Relaxed structures from a DFT study of interstitial H in a stack of monoclinic ZrO2(010) between TiN(001) electrodes

They can include metastable forms and reference structures, such as a clean host or a free molecule. Learned potentials proposed many of the starting structures, and made any amorphous part.

A periodic cell (HN60O112Ti60Zr56, net moment 0.6 μB), relaxed in r2SCAN:
289
Lattice="10.6607 0 0 3.6445 10.1684 0 0.1102 0.0105 29.9772" pbc="T T T"
Ti 9.651 1.375 0.015
N 7.653 1.832 0.049
Ti 5.643 2.332 0.027
N 5.917 4.376 0.037
Ti 3.841 4.816 0.042
N 12.396 5.215 0.039
Ti 10.317 5.687 0.033
N 8.264 6.061 0.019
Ti 6.23 6.469 0.036
Ti 12.69 7.305 0.034
Ti 4.448 8.953 0.029
Ti 3.223 0.53 0.058
Ti 7.947 3.967 0.102
N 10.658 7.737 0.061
Ti 8.598 8.106 0.07
N 6.518 8.615 0.066
Ti 11.003 9.831 0.07
Ti 5.262 0.13 2.099
N 3.191 0.564 2.091
Ti 1.124 0.972 2.059
N 9.715 1.398 2.091
Ti 7.652 1.823 2.14
N 5.576 2.257 2.1
Ti 3.495 2.696 2.092
N 1.439 3.096 2.079
Ti 10.044 3.511 2.061
N 7.969 3.945 2.108
Ti 5.884 4.37 2.14
N 3.816 4.799 2.104
Ti 12.403 5.213 2.122
N 10.339 5.632 2.118
N 6.2 6.489 2.108
Ti 4.129 6.91 2.124
N 12.726 7.333 2.112
Ti 10.667 7.736 2.15
N 8.59 8.184 2.127
Ti 6.513 8.613 2.126
N 4.446 9.028 2.097
Ti 13.04 9.457 2.111
N 10.98 9.867 2.129
Ti 8.27 6.077 2.158
N 5.256 0.138 4.209
Ti 3.182 0.568 4.184
N 1.117 0.985 4.192
Ti 9.713 1.411 4.216
N 7.641 1.828 4.232
Ti 5.572 2.257 4.211
N 3.501 2.679 4.192
Ti 1.421 3.101 4.221
N 10.025 3.521 4.226
Ti 7.968 3.936 4.227
N 5.888 4.371 4.23
Ti 3.812 4.795 4.207
N 12.406 5.219 4.234
Ti 10.343 5.625 4.237
N 8.271 6.065 4.233
Ti 6.198 6.489 4.224
N 4.131 6.917 4.21
Ti 12.719 7.34 4.233
Ti 8.59 8.19 4.23
N 6.516 8.614 4.22
Ti 4.436 9.047 4.216
N 13.04 9.456 4.238
Ti 10.984 9.877 4.236
N 10.653 7.759 4.253
Ti 5.242 0.152 6.3
N 3.179 0.564 6.315
Ti 1.116 1.003 6.314
N 9.704 1.41 6.345
Ti 7.627 1.812 6.324
N 5.567 2.255 6.344
Ti 3.502 2.661 6.283
N 1.43 3.105 6.323
N 7.951 3.94 6.322
Ti 5.884 4.379 6.344
N 3.817 4.801 6.302
N 10.336 5.643 6.342
Ti 8.274 6.063 6.309
N 6.199 6.501 6.313
Ti 4.125 6.933 6.29
N 12.722 7.346 6.338
N 8.576 8.191 6.333
Ti 6.517 8.618 6.317
N 4.447 9.048 6.323
N 10.963 9.882 6.337
Ti 10.016 3.526 6.4
Ti 12.413 5.226 6.371
Ti 10.642 7.764 6.382
Ti 13.043 9.462 6.374
Ti 3.855 4.807 8.348
N 5.238 0.142 8.399
Ti 3.194 0.593 8.434
N 1.106 1.02 8.417
Ti 9.694 1.408 8.404
Ti 5.519 2.209 8.432
N 3.499 2.678 8.379
Ti 1.505 3.044 8.375
Ti 7.907 3.922 8.373
Ti 10.263 5.645 8.39
N 8.269 6.056 8.388
Ti 6.197 6.531 8.374
N 4.135 6.94 8.367
Ti 12.806 7.379 8.39
Ti 8.508 8.223 8.384
Ti 4.505 9.047 8.378
Ti 10.894 9.931 8.381
N 7.608 1.804 8.469
N 5.886 4.382 8.473
N 12.424 5.248 8.499
N 10.626 7.762 8.512
N 6.508 8.621 8.515
N 10.003 3.529 8.568
N 13.061 9.475 8.572
O 3.077 0.473 10.406
O 3.894 4.804 10.412
O 6.24 6.532 10.42
O 1.394 3.215 10.473
O 7.851 3.7 10.541
O 4.518 9.113 10.467
O 11.054 9.768 10.463
O 5.61 2.389 10.598
O 12.636 7.445 10.647
O 8.46 8.205 10.573
O 9.503 1.453 10.666
Zr 5.889 4.561 10.694
Zr 2.031 5.318 10.682
O 10.485 5.605 10.669
Zr 10.38 7.757 10.679
Zr 9.853 3.596 10.753
Zr 13.258 9.48 10.843
Zr 6.457 8.494 10.995
Zr 7.224 1.511 11.282
Zr 1.813 1.457 11.53
O 10.785 3.078 12.646
O 0.514 0.36 12.713
O 5.445 4.739 12.732
O 6.775 9.819 12.742
O 12.272 9.97 12.708
O 6.006 0.53 12.781
O 2.411 5.297 12.78
O 5.352 7.591 12.773
O 10.556 7.653 12.785
O 8.248 5.243 12.866
O 2.802 2.382 12.994
O 7.953 2.479 13.016
Zr 9.7 1.447 13.693
Zr 4.135 6.143 13.713
Zr 4.386 1.217 13.776
Zr 9.397 6.384 13.939
Zr 1.443 3.878 14.09
Zr 6.918 4.154 14.052
Zr 10.804 9.344 14.066
Zr 5.448 9.133 14.168
O 4.933 2.909 14.742
O 3.743 7.955 14.72
O 9.012 8.18 14.745
O 10.794 5.369 15.041
O 10.28 2.844 15.095
O 8.601 0.402 15.213
O 5.428 5.41 15.23
O 3.292 0.32 15.271
O 2.793 5.302 15.273
O 0.622 0.276 15.353
O 5.936 0.359 15.392
O 8.08 5.452 15.393
O 2.209 2.871 15.615
O 11.749 8.044 15.559
O 7.457 2.991 15.69
O 6.441 8.037 15.67
Zr 13.512 9.106 16.245
Zr 3.985 3.91 16.286
Zr 9.22 3.927 16.411
Zr 8.193 9.134 16.37
Zr 11.935 6.303 16.702
Zr 1.946 1.177 16.805
Zr 7.28 1.249 16.791
Zr 6.551 6.307 16.803
O 2.933 7.373 17.379
O 3.756 2.236 17.477
O 8.268 7.41 17.488
O 9.015 2.283 17.583
O 10.458 4.966 17.733
O 5.113 4.91 17.795
O 12.163 9.984 17.835
O 2.448 4.905 17.911
O 4.162 9.958 17.853
O 6.825 9.99 17.946
O 9.509 9.975 17.901
O 7.784 4.921 17.967
O 1.034 2.293 18.211
O 6.361 2.304 18.26
O 5.578 7.351 18.306
O 10.981 7.367 18.285
Zr 3.828 6.294 18.927
Zr 4.644 1.22 19.011
Zr 9.988 1.152 18.963
Zr 9.211 6.293 18.96
Zr 10.883 9.138 19.322
Zr 6.463 4.044 19.392
Zr 11.817 4.013 19.364
Zr 5.565 9.085 19.421
O 10.07 2.903 20.084
O 4.715 2.96 20.087
O 3.774 8.026 20.071
O 9.282 7.994 20.186
O 8.69 0.177 20.393
O 2.55 5.435 20.449
O 10.577 5.401 20.417
O 0.72 0.315 20.531
O 3.398 0.304 20.517
O 6.049 0.321 20.517
O 5.218 5.42 20.499
O 7.905 5.419 20.466
O 2.084 2.934 20.804
O 7.369 2.912 20.823
H 11.87 7.969 20.835
O 6.551 8.031 20.872
Zr 9.1 3.947 21.518
Zr 3.779 4.035 21.537
Zr 8.267 9.083 21.623
Zr 13.563 9.108 21.616
Zr 1.998 1.218 22.032
Zr 11.788 6.208 22.026
Zr 6.495 6.314 22.018
Zr 7.243 1.259 22.064
O 3.713 2.36 22.696
O 2.743 7.373 22.678
O 8.977 2.283 22.751
O 10.399 4.843 22.895
O 8.121 7.418 22.851
O 12.064 9.937 23.016
O 9.422 10.12 23.047
O 2.381 4.862 23.124
O 5.064 4.9 23.072
O 7.714 4.896 23.081
O 4.101 9.99 23.054
O 0.959 2.314 23.334
O 5.345 7.426 23.307
O 10.75 7.406 23.293
O 6.777 10.147 23.359
O 6.338 2.386 23.534
Zr 9.248 6.071 24.088
Zr 3.756 6.244 24.183
Zr 9.928 1.188 24.256
Zr 4.639 1.45 24.297
Zr 5.422 9.019 24.576
Zr 10.742 9.204 24.582
Zr 12.055 3.721 24.7
Zr 6.358 4.263 24.688
O 10.656 5.063 25.446
O 8.497 0.479 25.505
O 2.777 2.436 25.527
O 3.973 7.813 25.546
O 5.623 0.118 25.628
O 10.339 2.697 25.571
O 7.921 5.313 25.638
O 5.192 5.624 25.593
O 9.645 7.453 25.637
O 0.683 0.245 25.689
O 5.172 2.945 25.665
O 2.454 5.524 25.698
O 12.094 8.242 25.698
O 6.849 8.428 25.79
Zr 11.494 6.536 26.565
Zr 7.785 7.083 26.814
Zr 12.95 9.515 27.157
Zr 3.83 2.944 27.341
Zr 4.299 6.742 27.336
Zr 10.165 3.551 27.481
Zr 1.361 0.814 27.628
Zr 5.53 0.141 27.723
O 3.404 0.782 27.783
O 1.528 2.988 27.849
O 9.946 1.336 27.89
O 12.936 7.369 27.903
O 4.343 9.026 27.929
O 5.613 2.171 28.015
O 3.924 4.832 27.966
O 10.346 5.552 27.961
O 6.223 6.608 27.973
O 8.703 8.322 28.044
O 11.146 9.808 27.969
N 1.261 0.955 29.868
N 3.619 2.719 29.908
N 10.129 3.519 29.857
N 4.245 6.909 29.911
N 5.395 0.135 29.953
Ti 1.536 3.187 29.973
N 13.146 9.448 29.971

A periodic cell (HN60O112Ti60Zr56, net moment 0.5 μB), relaxed in r2SCAN:
289
Lattice="10.6607 0 0 3.6445 10.1684 0 0.1102 0.0105 29.9772" pbc="T T T"
Ti 9.674 1.325 0.035
Ti 5.671 2.304 0.032
Ti 1.465 3.147 0.009
N 5.943 4.352 0.043
Ti 3.87 4.796 0.049
N 12.42 5.189 0.04
Ti 10.341 5.66 0.027
N 8.29 6.033 0.02
Ti 6.258 6.445 0.031
Ti 12.71 7.286 0.031
Ti 4.469 8.926 0.04
N 13.066 9.405 0.023
Ti 3.256 0.496 0.061
N 7.681 1.801 0.055
Ti 7.962 3.946 0.112
N 10.682 7.708 0.052
Ti 8.625 8.079 0.064
N 6.544 8.591 0.072
Ti 11.036 9.801 0.064
Ti 5.288 0.103 2.1
N 3.219 0.538 2.096
Ti 1.152 0.944 2.067
N 9.74 1.37 2.104
Ti 7.676 1.798 2.144
N 5.602 2.233 2.105
Ti 3.523 2.67 2.097
N 1.467 3.071 2.089
Ti 10.069 3.486 2.056
N 7.995 3.92 2.115
Ti 5.906 4.349 2.146
N 3.841 4.776 2.11
Ti 12.428 5.191 2.124
N 10.363 5.608 2.114
N 6.225 6.466 2.109
Ti 4.153 6.887 2.127
N 12.75 7.307 2.114
Ti 10.689 7.709 2.148
N 8.616 8.159 2.127
Ti 6.54 8.587 2.131
N 4.472 9.003 2.106
Ti 13.063 9.429 2.124
N 11.005 9.84 2.13
Ti 8.295 6.054 2.16
N 5.28 0.116 4.211
Ti 3.207 0.545 4.189
N 1.142 0.963 4.198
Ti 9.736 1.391 4.223
N 7.665 1.805 4.236
Ti 5.597 2.235 4.214
N 3.525 2.658 4.196
Ti 1.445 3.08 4.228
N 10.049 3.499 4.229
Ti 7.993 3.914 4.233
N 5.912 4.35 4.234
Ti 3.836 4.775 4.21
N 12.429 5.198 4.237
Ti 10.367 5.602 4.24
N 8.294 6.043 4.235
Ti 6.222 6.468 4.228
N 4.154 6.896 4.214
Ti 12.742 7.317 4.238
Ti 8.614 8.168 4.232
N 6.54 8.592 4.223
Ti 4.461 9.024 4.223
N 13.063 9.434 4.245
Ti 11.006 9.855 4.242
N 10.676 7.737 4.254
Ti 5.265 0.133 6.303
N 3.202 0.546 6.318
Ti 1.139 0.985 6.316
N 9.726 1.391 6.349
Ti 7.648 1.794 6.326
N 5.589 2.236 6.347
Ti 3.525 2.642 6.286
N 1.453 3.087 6.326
N 7.973 3.921 6.325
Ti 5.906 4.362 6.346
N 3.839 4.783 6.305
N 10.358 5.624 6.343
Ti 8.295 6.044 6.311
N 6.221 6.483 6.316
Ti 4.148 6.914 6.295
N 12.744 7.327 6.341
N 8.599 8.172 6.335
Ti 6.54 8.598 6.321
N 4.47 9.029 6.328
N 10.985 9.862 6.34
Ti 10.039 3.508 6.404
Ti 12.434 5.207 6.374
Ti 10.663 7.745 6.385
Ti 13.065 9.444 6.375
N 5.26 0.126 8.402
Ti 3.218 0.578 8.435
N 1.126 1.005 8.421
Ti 9.713 1.388 8.406
Ti 5.539 2.194 8.437
N 3.521 2.663 8.38
Ti 1.526 3.027 8.377
Ti 7.926 3.906 8.375
Ti 3.877 4.79 8.351
Ti 10.282 5.631 8.391
N 8.29 6.04 8.391
Ti 6.218 6.516 8.376
N 4.156 6.925 8.37
Ti 12.827 7.367 8.392
Ti 8.531 8.206 8.387
Ti 4.523 9.034 8.382
Ti 10.918 9.914 8.384
N 7.628 1.788 8.469
N 5.905 4.367 8.476
N 12.444 5.233 8.499
N 10.647 7.746 8.513
N 6.528 8.606 8.521
N 10.023 3.513 8.567
N 13.083 9.46 8.578
O 3.102 0.465 10.405
O 3.911 4.79 10.411
O 6.257 6.522 10.424
O 1.409 3.201 10.475
O 7.868 3.684 10.541
O 4.538 9.117 10.466
O 11.079 9.755 10.468
O 5.626 2.379 10.594
O 8.479 8.191 10.575
O 9.518 1.439 10.661
Zr 9.869 3.581 10.746
Zr 5.908 4.552 10.697
Zr 2.047 5.305 10.676
O 10.501 5.593 10.671
O 12.658 7.436 10.656
Zr 10.401 7.746 10.681
Zr 13.279 9.473 10.869
Zr 6.475 8.484 10.987
Zr 7.236 1.499 11.286
Zr 1.814 1.432 11.517
O 10.779 3.059 12.645
O 0.495 0.338 12.693
O 5.427 4.732 12.728
O 6.769 9.81 12.735
O 12.27 9.972 12.725
O 6 0.528 12.767
O 2.408 5.285 12.775
O 5.327 7.588 12.766
O 10.551 7.656 12.785
O 8.215 5.248 12.851
O 2.788 2.367 12.986
O 7.953 2.471 13.023
Zr 9.702 1.44 13.707
Zr 4.125 6.14 13.704
Zr 4.384 1.22 13.766
Zr 9.367 6.393 13.919
Zr 6.899 4.147 14.047
Zr 12.09 3.88 14.078
Zr 10.792 9.348 14.071
Zr 5.432 9.136 14.155
O 4.91 2.914 14.737
O 3.732 7.958 14.732
O 8.998 8.19 14.736
O 10.775 5.382 15.008
O 10.268 2.855 15.093
O 5.405 5.409 15.223
O 0.604 0.293 15.326
O 3.278 0.333 15.263
O 8.591 0.407 15.25
O 2.775 5.312 15.268
O 5.927 0.374 15.373
O 8.055 5.456 15.373
O 11.748 8.06 15.545
O 2.198 2.88 15.606
O 7.427 2.989 15.686
O 6.412 8.052 15.65
Zr 13.505 9.105 16.235
Zr 3.965 3.921 16.282
Zr 9.191 3.94 16.389
Zr 8.18 9.152 16.363
Zr 11.903 6.303 16.681
Zr 1.944 1.182 16.789
Zr 7.257 1.254 16.811
Zr 6.518 6.327 16.786
O 2.883 7.401 17.403
O 8.219 7.416 17.444
O 3.724 2.261 17.492
O 8.986 2.308 17.575
O 10.437 4.957 17.698
O 5.078 4.935 17.796
O 4.161 9.981 17.827
O 2.42 4.929 17.905
O 7.749 4.931 17.948
O 6.812 10.008 17.942
O 9.473 10.014 17.865
O 12.166 10.028 17.958
O 1.01 2.318 18.186
O 6.324 2.343 18.242
O 10.868 7.385 18.166
O 5.558 7.374 18.294
Zr 10.024 1.214 18.918
Zr 3.805 6.32 18.927
Zr 9.158 6.295 18.916
Zr 4.64 1.237 19.005
Zr 10.859 9.065 19.327
Zr 6.422 4.073 19.391
Zr 11.799 4.051 19.362
Zr 5.552 9.101 19.422
O 10.061 2.918 20.089
O 4.709 2.967 20.122
O 3.815 8.04 20.083
O 9.148 8.021 20.096
O 10.552 5.445 20.333
H 8.754 0.328 20.405
O 7.858 5.444 20.448
O 2.529 5.456 20.445
O 0.66 0.334 20.527
O 3.391 0.341 20.527
O 6.119 0.328 20.507
O 5.183 5.442 20.506
O 7.358 2.923 20.79
O 2.065 2.95 20.793
O 11.854 8.1 20.785
O 6.506 8.076 20.894
Zr 9.069 4.001 21.488
Zr 3.737 4.066 21.55
Zr 8.258 9.101 21.604
Zr 13.532 9.093 21.612
Zr 1.963 1.247 22.039
Zr 11.752 6.341 21.968
Zr 6.448 6.352 22.025
Zr 7.163 1.358 22.111
O 3.657 2.404 22.729
O 2.753 7.426 22.746
O 8.918 2.379 22.786
O 10.333 4.972 22.768
O 8.08 7.466 22.834
O 12.025 10.033 22.933
O 5.712 0.013 23.048
O 2.337 4.918 23.133
O 5.02 4.938 23.089
O 7.667 4.941 23.066
O 4.055 10.056 23.074
O 11.588 2.382 23.331
O 5.323 7.457 23.34
O 10.698 7.504 23.271
O 3.073 0.028 23.384
O 6.272 2.447 23.554
Zr 9.23 6.127 24.056
Zr 3.717 6.266 24.21
Zr 9.901 1.274 24.251
Zr 4.573 1.482 24.334
Zr 10.713 9.234 24.549
Zr 5.359 9.063 24.579
Zr 1.429 3.743 24.714
Zr 6.343 4.315 24.697
O 10.741 5.208 25.24
O 8.489 0.488 25.463
O 2.784 2.384 25.549
O 5.617 0.157 25.628
O 10.34 2.794 25.6
O 7.921 5.364 25.613
O 5.212 5.698 25.604
O 9.603 7.503 25.626
O 3.923 7.849 25.584
O 12.064 8.236 25.648
O 0.603 0.269 25.725
O 5.152 3.002 25.688
O 2.498 5.498 25.766
O 6.791 8.539 25.823
Zr 11.471 6.539 26.55
Zr 7.743 7.142 26.767
Zr 13.007 9.477 27.067
Zr 4.297 6.723 27.348
Zr 3.85 2.919 27.37
Zr 10.176 3.449 27.602
Zr 5.585 0.118 27.722
Zr 1.401 0.766 27.654
O 3.438 0.757 27.812
O 9.965 1.289 27.91
O 1.554 2.948 27.874
O 10.374 5.477 27.916
O 12.937 7.371 27.884
O 4.364 8.997 27.937
O 11.2 9.786 27.947
O 5.644 2.148 28.018
O 3.963 4.806 27.984
O 6.238 6.604 27.978
O 8.712 8.302 28.04
N 1.289 0.924 29.879
N 3.648 2.695 29.917
N 10.158 3.484 29.885
N 4.265 6.885 29.912
N 5.428 0.107 29.954

A periodic cell (N60O112Ti60Zr56, net moment 0.4 μB), relaxed in r2SCAN:
288
Lattice="10.6607 0 0 3.6445 10.1684 0 0.1102 0.0105 29.9772" pbc="T T T"
Ti 9.669 1.319 0.039
Ti 5.666 2.297 0.032
Ti 1.465 3.142 0.009
N 5.938 4.346 0.042
Ti 3.866 4.793 0.046
N 12.416 5.184 0.038
Ti 10.336 5.656 0.027
N 8.284 6.027 0.017
Ti 6.249 6.442 0.027
Ti 12.707 7.28 0.03
Ti 4.466 8.919 0.038
N 13.061 9.4 0.02
Ti 3.252 0.491 0.063
N 7.676 1.795 0.055
Ti 7.955 3.942 0.112
N 10.677 7.702 0.053
Ti 8.619 8.073 0.064
N 6.539 8.585 0.07
Ti 11.028 9.796 0.067
Ti 5.282 0.097 2.101
N 3.214 0.533 2.096
Ti 1.148 0.94 2.068
N 9.735 1.365 2.105
Ti 7.671 1.794 2.145
N 5.597 2.228 2.104
Ti 3.519 2.666 2.097
N 1.462 3.067 2.089
Ti 10.064 3.482 2.055
N 7.989 3.915 2.115
Ti 5.9 4.345 2.146
N 3.836 4.771 2.108
Ti 12.424 5.186 2.123
N 10.358 5.604 2.114
N 6.219 6.461 2.108
Ti 4.148 6.882 2.128
N 12.745 7.303 2.113
Ti 10.684 7.703 2.148
N 8.61 8.154 2.127
Ti 6.535 8.581 2.13
N 4.467 8.998 2.104
Ti 13.058 9.424 2.124
N 10.999 9.835 2.131
Ti 8.29 6.05 2.16
N 5.274 0.112 4.211
Ti 3.201 0.541 4.189
N 1.137 0.959 4.198
Ti 9.73 1.388 4.222
N 7.66 1.802 4.237
Ti 5.592 2.231 4.213
N 3.52 2.654 4.196
Ti 1.44 3.077 4.228
N 10.043 3.496 4.229
Ti 7.987 3.91 4.234
N 5.907 4.346 4.233
Ti 3.83 4.771 4.21
N 12.423 5.194 4.236
Ti 10.361 5.598 4.24
N 8.289 6.039 4.235
Ti 6.216 6.464 4.228
N 4.149 6.892 4.214
Ti 12.736 7.313 4.238
Ti 8.609 8.164 4.232
N 6.534 8.588 4.223
Ti 4.455 9.02 4.223
N 13.057 9.43 4.245
Ti 11.001 9.851 4.241
N 10.67 7.733 4.254
Ti 5.259 0.13 6.304
N 3.196 0.542 6.318
Ti 1.133 0.981 6.316
N 9.72 1.388 6.35
Ti 7.642 1.791 6.326
N 5.583 2.233 6.347
Ti 3.519 2.639 6.286
N 1.447 3.084 6.326
N 7.967 3.918 6.326
Ti 5.9 4.358 6.345
N 3.833 4.78 6.305
N 10.352 5.621 6.343
Ti 8.29 6.042 6.311
N 6.215 6.479 6.316
Ti 4.142 6.91 6.295
N 12.738 7.324 6.341
N 8.592 8.169 6.335
Ti 6.534 8.596 6.32
N 4.463 9.026 6.328
N 10.979 9.86 6.34
Ti 10.033 3.505 6.404
Ti 12.428 5.204 6.373
Ti 10.657 7.742 6.385
Ti 13.059 9.441 6.376
N 5.252 0.124 8.402
Ti 3.21 0.574 8.437
N 1.12 1.002 8.42
Ti 9.708 1.389 8.408
Ti 5.533 2.192 8.438
N 3.514 2.659 8.38
Ti 1.52 3.025 8.378
Ti 7.92 3.905 8.375
Ti 3.87 4.788 8.35
Ti 10.277 5.629 8.391
N 8.284 6.038 8.391
Ti 6.211 6.514 8.376
N 4.149 6.922 8.37
Ti 12.82 7.363 8.393
Ti 8.523 8.204 8.387
Ti 4.518 9.03 8.383
Ti 10.909 9.912 8.384
N 7.622 1.787 8.469
N 5.899 4.365 8.476
N 12.438 5.231 8.5
N 10.64 7.744 8.514
N 6.522 8.603 8.519
N 10.018 3.512 8.568
N 13.075 9.458 8.578
O 3.089 0.46 10.405
O 3.905 4.786 10.411
O 6.249 6.521 10.423
O 1.406 3.2 10.475
O 7.863 3.69 10.54
O 4.528 9.101 10.469
O 11.066 9.755 10.465
O 5.621 2.379 10.594
O 8.471 8.191 10.576
O 9.511 1.441 10.661
Zr 9.865 3.582 10.748
Zr 5.9 4.551 10.7
Zr 2.043 5.304 10.682
O 10.497 5.593 10.67
O 12.649 7.434 10.654
Zr 10.392 7.745 10.683
Zr 13.27 9.473 10.859
Zr 6.467 8.484 10.998
Zr 7.232 1.501 11.288
Zr 1.821 1.44 11.532
O 10.781 3.073 12.645
O 0.499 0.349 12.7
O 5.432 4.74 12.731
O 6.762 9.831 12.74
O 12.262 9.981 12.708
O 5.995 0.538 12.779
O 2.409 5.298 12.777
O 5.355 7.593 12.777
O 10.548 7.662 12.787
O 8.225 5.26 12.863
O 2.794 2.384 12.993
O 7.95 2.484 13.017
Zr 9.695 1.453 13.699
Zr 4.125 6.154 13.714
Zr 4.378 1.232 13.781
Zr 9.374 6.402 13.937
Zr 12.086 3.895 14.087
Zr 6.905 4.169 14.052
Zr 10.787 9.359 14.066
Zr 5.431 9.145 14.164
O 4.913 2.924 14.748
O 3.724 7.971 14.709
O 8.992 8.2 14.742
O 10.782 5.389 15.023
O 10.26 2.864 15.094
O 8.578 0.422 15.212
O 5.414 5.425 15.228
O 0.597 0.299 15.338
O 3.269 0.339 15.269
O 2.778 5.321 15.272
O 5.915 0.378 15.387
O 8.063 5.471 15.391
O 2.19 2.891 15.611
O 11.731 8.064 15.553
O 7.436 3.008 15.686
O 6.419 8.058 15.669
Zr 13.49 9.127 16.24
Zr 3.964 3.931 16.289
Zr 9.197 3.943 16.41
Zr 8.171 9.158 16.369
Zr 11.913 6.323 16.697
Zr 1.922 1.198 16.802
Zr 7.253 1.271 16.791
Zr 6.527 6.331 16.806
O 2.911 7.398 17.372
O 3.721 2.264 17.482
O 8.242 7.438 17.486
O 8.985 2.306 17.586
O 10.436 4.992 17.712
O 5.085 4.94 17.795
O 4.139 9.982 17.845
O 12.141 10.009 17.826
O 2.424 4.932 17.911
O 6.8 10.017 17.948
O 9.478 10.003 17.896
O 7.76 4.944 17.961
O 1.005 2.316 18.201
O 6.325 2.336 18.248
O 5.55 7.38 18.303
O 10.964 7.394 18.275
Zr 3.798 6.329 18.93
Zr 4.618 1.249 19.014
Zr 9.964 1.171 18.96
Zr 9.193 6.318 18.951
Zr 10.863 9.166 19.319
Zr 11.796 4.034 19.356
Zr 6.429 4.076 19.387
Zr 5.54 9.116 19.42
O 10.048 2.919 20.079
O 4.684 2.992 20.093
O 3.745 8.06 20.074
O 9.284 8.011 20.2
O 8.671 0.174 20.387
O 10.559 5.427 20.361
O 0.704 0.35 20.535
O 3.376 0.341 20.527
O 6.028 0.352 20.511
O 2.524 5.465 20.451
O 5.187 5.452 20.497
O 7.871 5.455 20.452
O 7.338 2.931 20.805
O 2.057 2.967 20.811
O 6.537 8.063 20.853
Zr 9.061 3.982 21.489
Zr 3.748 4.073 21.542
Zr 8.251 9.114 21.619
Zr 13.552 9.154 21.63
Zr 1.974 1.261 22.043
Zr 11.747 6.254 22
Zr 6.453 6.359 22.015
Zr 7.21 1.295 22.068
O 3.677 2.41 22.719
O 13.355 7.417 22.674
O 8.945 2.337 22.761
O 10.325 4.922 22.8
O 8.055 7.474 22.857
O 12.037 9.994 23.016
O 9.386 10.169 23.046
O 2.338 4.911 23.145
O 7.668 4.941 23.057
O 5.021 4.953 23.074
O 4.065 10.072 23.08
O 10.686 7.496 23.215
O 5.287 7.489 23.291
O 3.098 0.022 23.366
O 0.944 2.378 23.359
O 6.307 2.433 23.526
Zr 9.227 6.126 24.051
Zr 3.711 6.294 24.182
Zr 9.9 1.274 24.276
Zr 4.618 1.49 24.312
Zr 5.38 9.068 24.572
Zr 10.719 9.226 24.56
Zr 1.433 3.737 24.735
Zr 6.346 4.311 24.674
O 10.755 5.221 25.237
O 8.5 0.496 25.508
O 5.623 0.156 25.628
O 2.807 2.4 25.551
O 10.336 2.805 25.612
O 7.922 5.355 25.605
O 5.209 5.704 25.572
O 9.607 7.501 25.614
O 3.931 7.862 25.559
O 0.636 0.283 25.719
O 5.18 2.997 25.679
O 12.072 8.233 25.65
O 2.512 5.528 25.767
O 6.801 8.513 25.812
Zr 11.47 6.541 26.555
Zr 7.743 7.121 26.77
Zr 12.995 9.48 27.089
Zr 4.286 6.712 27.318
Zr 3.861 2.913 27.362
Zr 10.17 3.442 27.619
Zr 5.575 0.108 27.72
Zr 1.401 0.761 27.654
O 3.437 0.751 27.81
O 9.964 1.283 27.913
O 1.55 2.946 27.871
O 10.363 5.472 27.913
O 12.94 7.366 27.887
O 4.362 8.993 27.933
O 5.645 2.138 28.016
O 3.964 4.8 27.977
O 6.225 6.595 27.968
O 8.711 8.29 28.037
O 11.188 9.77 27.956
N 1.286 0.92 29.88
N 3.645 2.689 29.916
N 10.155 3.478 29.888
N 4.26 6.88 29.916
N 5.422 0.101 29.954
